Relaxed structures: Fm-3m ZrC(100) on P21/c Pt5Se4(001)

8 cells of ZrC(100) on 3 of Pt5Se4(001), with [011] along [100]; the film is strained by +4.5% and −0.8% in the plane and −0.7% along its normal. The learned potential PET-MAD placed the film on the substrate, for up to three pairs of terminations. DFT then relaxed up to 6 Å on each side of the interface, with the rest of the substrate held and the rest of the film rigid, and the same atoms of each slab alone.

The interface (40 C, 45 Pt, 36 Se and 40 Zr atoms), relaxed in r2SCAN+rVV10:
161
Lattice="0 6.6025 0 -13.9094 0 0 0 0 40.32" pbc="T T F"
Pt -13.147 4.37 7.143
Pt -8.51 4.37 7.143
Pt -3.874 4.37 7.143
Se -11.751 6.333 7.145
Se -7.114 6.333 7.145
Se -2.478 6.333 7.145
Se -9.912 2.389 7.24
Se -5.275 2.389 7.24
Se -0.639 2.389 7.24
Pt -13.136 1.091 8.79
Pt -8.5 1.091 8.79
Pt -3.863 1.091 8.79
Pt -10.104 5.492 8.825
Pt -5.467 5.492 8.825
Pt -0.831 5.492 8.825
Pt -11.545 3.248 8.862
Pt -6.908 3.248 8.862
Pt -2.272 3.248 8.862
Se -11.442 0.222 10.376
Se -6.805 0.222 10.376
Se -2.169 0.222 10.376
Se -13.298 4.181 10.376
Se -8.661 4.181 10.376
Se -4.024 4.181 10.376
Pt -10.025 2.177 10.701
Pt -5.389 2.177 10.701
Pt -0.752 2.177 10.701
Pt -12.347 5.485 12.387
Pt -7.71 5.485 12.387
Pt -3.074 5.485 12.387
Se -13.733 0.87 12.698
Se -9.097 0.87 12.698
Se -4.46 0.87 12.698
Se -10.966 3.504 12.765
Se -6.33 3.504 12.765
Se -1.693 3.504 12.765
Pt -12.369 2.211 14.305
Pt -7.732 2.211 14.305
Pt -3.096 2.211 14.305
Pt -9.273 4.396 14.283
Pt -4.636 4.396 14.283
Pt 0 4.396 14.283
Pt -10.814 6.58 14.26
Pt -6.177 6.58 14.26
Pt -1.541 6.58 14.26
Se -12.216 5.288 15.8
Se -7.58 5.288 15.8
Se -2.943 5.288 15.8
Se -9.449 1.319 15.867
Se -4.813 1.319 15.867
Se -0.176 1.319 15.867
Pt -10.836 3.307 16.177
Pt -6.199 3.307 16.177
Pt -1.563 3.307 16.177
Pt -3.88 0.042 17.815
Pt -13.14 0.012 17.921
Pt -8.52 0.02 17.853
Se -7.141 1.998 18.14
Se -5.245 4.641 18.132
Se -11.776 2.007 18.244
Se -2.508 2.025 18.194
Se -0.597 4.605 18.215
Se -9.924 4.663 18.213
Pt -2.337 5.507 19.635
Pt -5.42 1.123 19.68
Pt -8.46 3.386 19.687
Pt -3.903 3.395 19.747
Pt -6.901 5.504 19.657
Pt -10.019 1.125 19.762
Pt -0.809 1.101 19.765
Pt -11.552 5.497 19.819
Pt -13.168 3.388 19.862
Se -3.959 6.414 21.156
Se -8.448 6.454 21.232
Se -6.783 2.523 21.257
Se -11.32 2.566 21.35
Se -13.311 6.381 21.27
Se -2.3 2.485 21.375
Pt -0.927 4.473 21.733
Pt -9.753 4.444 21.769
Pt -5.367 4.474 21.808
Zr -3.645 2.844 23.894
Zr -7.16 2.895 23.925
C -8.961 4.523 23.859
C -5.428 4.554 23.911
C -1.879 4.577 23.858
Zr -3.68 6.197 23.91
Zr -7.184 6.257 23.893
C -8.925 1.246 24
C -5.402 1.236 23.962
C -1.876 1.224 23.992
Zr -10.657 2.864 24.007
Zr -0.13 2.87 23.976
C -12.352 4.538 24.029
Zr -10.685 6.205 23.977
Zr -0.173 6.21 23.971
C -12.37 1.242 24.054
Zr -8.879 1.242 26.247
Zr -5.409 1.242 26.224
Zr -1.943 1.24 26.242
C -7.151 2.899 26.22
C -3.661 2.89 26.189
C -0.198 2.897 26.235
Zr -8.893 4.545 26.221
Zr -5.412 4.546 26.191
Zr -1.927 4.542 26.21
C -10.624 6.187 26.23
C -7.158 6.193 26.19
C -3.67 6.186 26.215
Zr -12.369 1.238 26.283
C -10.617 2.895 26.276
Zr -12.371 4.545 26.264
C -0.201 6.183 26.261
C -12.365 1.242 28.569
C -8.888 1.242 28.569
C -5.411 1.242 28.569
C -1.933 1.242 28.569
Zr -10.627 2.892 28.569
Zr -7.149 2.892 28.569
Zr -3.672 2.892 28.569
Zr -0.195 2.892 28.569
C -12.365 4.543 28.569
C -8.888 4.543 28.569
C -5.411 4.543 28.569
C -1.933 4.543 28.569
Zr -10.627 6.194 28.569
Zr -7.149 6.194 28.569
Zr -3.672 6.194 28.569
Zr -0.195 6.194 28.569
Zr -12.366 1.244 30.874
Zr -8.889 1.244 30.874
Zr -5.411 1.244 30.874
Zr -1.934 1.244 30.874
C -10.63 2.89 30.909
C -7.153 2.89 30.909
C -3.675 2.89 30.909
C -0.198 2.89 30.909
Zr -12.366 4.545 30.874
Zr -8.889 4.545 30.874
Zr -5.411 4.545 30.874
Zr -1.934 4.545 30.874
C -10.63 6.192 30.909
C -7.153 6.192 30.909
C -3.675 6.192 30.909
C -0.198 6.192 30.909
Zr -10.63 2.892 33.143
Zr -7.152 2.892 33.143
Zr -3.675 2.892 33.143
Zr -0.198 2.892 33.143
Zr -10.63 6.193 33.143
Zr -7.152 6.193 33.143
Zr -3.675 6.193 33.143
Zr -0.198 6.193 33.143
C -12.366 1.238 33.212
C -8.889 1.238 33.212
C -5.412 1.238 33.212
C -1.934 1.238 33.212
C -12.366 4.54 33.212
C -8.889 4.54 33.212
C -5.412 4.54 33.212
C -1.934 4.54 33.212

The strained slab of Fm-3m ZrC(100) alone (40 C and 40 Zr atoms), relaxed in r2SCAN+rVV10:
80
Lattice="0 6.6025 0 -13.9094 0 0 0 0 22.4" pbc="T T F"
C -12.332 1.225 6.565
C -8.855 1.226 6.565
C -5.377 1.225 6.565
C -1.9 1.226 6.565
Zr -10.594 2.878 6.621
Zr -7.117 2.878 6.621
Zr -3.64 2.878 6.621
Zr -0.162 2.878 6.621
C -12.332 4.527 6.565
C -8.855 4.527 6.565
C -5.377 4.527 6.565
C -1.9 4.527 6.565
Zr -10.595 6.179 6.621
Zr -7.117 6.179 6.621
Zr -3.64 6.179 6.621
Zr -0.163 6.18 6.621
C -10.594 2.878 8.85
C -7.117 2.878 8.85
C -3.639 2.878 8.85
C -0.162 2.878 8.85
C -10.594 6.179 8.85
C -7.117 6.179 8.85
C -3.639 6.179 8.85
C -0.162 6.179 8.85
Zr -12.332 1.228 8.879
Zr -8.855 1.228 8.879
Zr -5.378 1.228 8.879
Zr -1.9 1.228 8.879
Zr -12.332 4.53 8.879
Zr -8.855 4.53 8.879
Zr -5.378 4.53 8.879
Zr -1.9 4.53 8.879
C -12.332 1.228 11.201
C -8.855 1.228 11.201
C -5.378 1.228 11.201
C -1.9 1.228 11.201
Zr -10.594 2.879 11.201
Zr -7.116 2.879 11.201
Zr -3.639 2.879 11.201
Zr -0.162 2.879 11.201
C -12.332 4.529 11.201
C -8.855 4.529 11.201
C -5.378 4.529 11.201
C -1.9 4.529 11.201
Zr -10.594 6.18 11.201
Zr -7.116 6.18 11.201
Zr -3.639 6.18 11.201
Zr -0.162 6.18 11.201
Zr -12.333 1.23 13.506
Zr -8.856 1.23 13.506
Zr -5.378 1.23 13.506
Zr -1.901 1.23 13.506
C -10.597 2.877 13.541
C -7.12 2.877 13.541
C -3.642 2.877 13.541
C -0.165 2.877 13.541
Zr -12.333 4.531 13.506
Zr -8.856 4.531 13.506
Zr -5.378 4.531 13.506
Zr -1.901 4.531 13.506
C -10.597 6.178 13.541
C -7.12 6.178 13.541
C -3.642 6.178 13.541
C -0.165 6.178 13.541
C -12.333 1.225 15.845
C -8.856 1.225 15.845
C -5.378 1.225 15.845
C -1.901 1.225 15.845
Zr -10.597 2.878 15.775
Zr -7.119 2.878 15.775
Zr -3.642 2.878 15.775
Zr -0.164 2.878 15.775
C -12.333 4.526 15.845
C -8.856 4.526 15.845
C -5.378 4.526 15.845
C -1.901 4.526 15.845
Zr -10.597 6.179 15.775
Zr -7.119 6.179 15.775
Zr -3.642 6.179 15.775
Zr -0.164 6.179 15.775
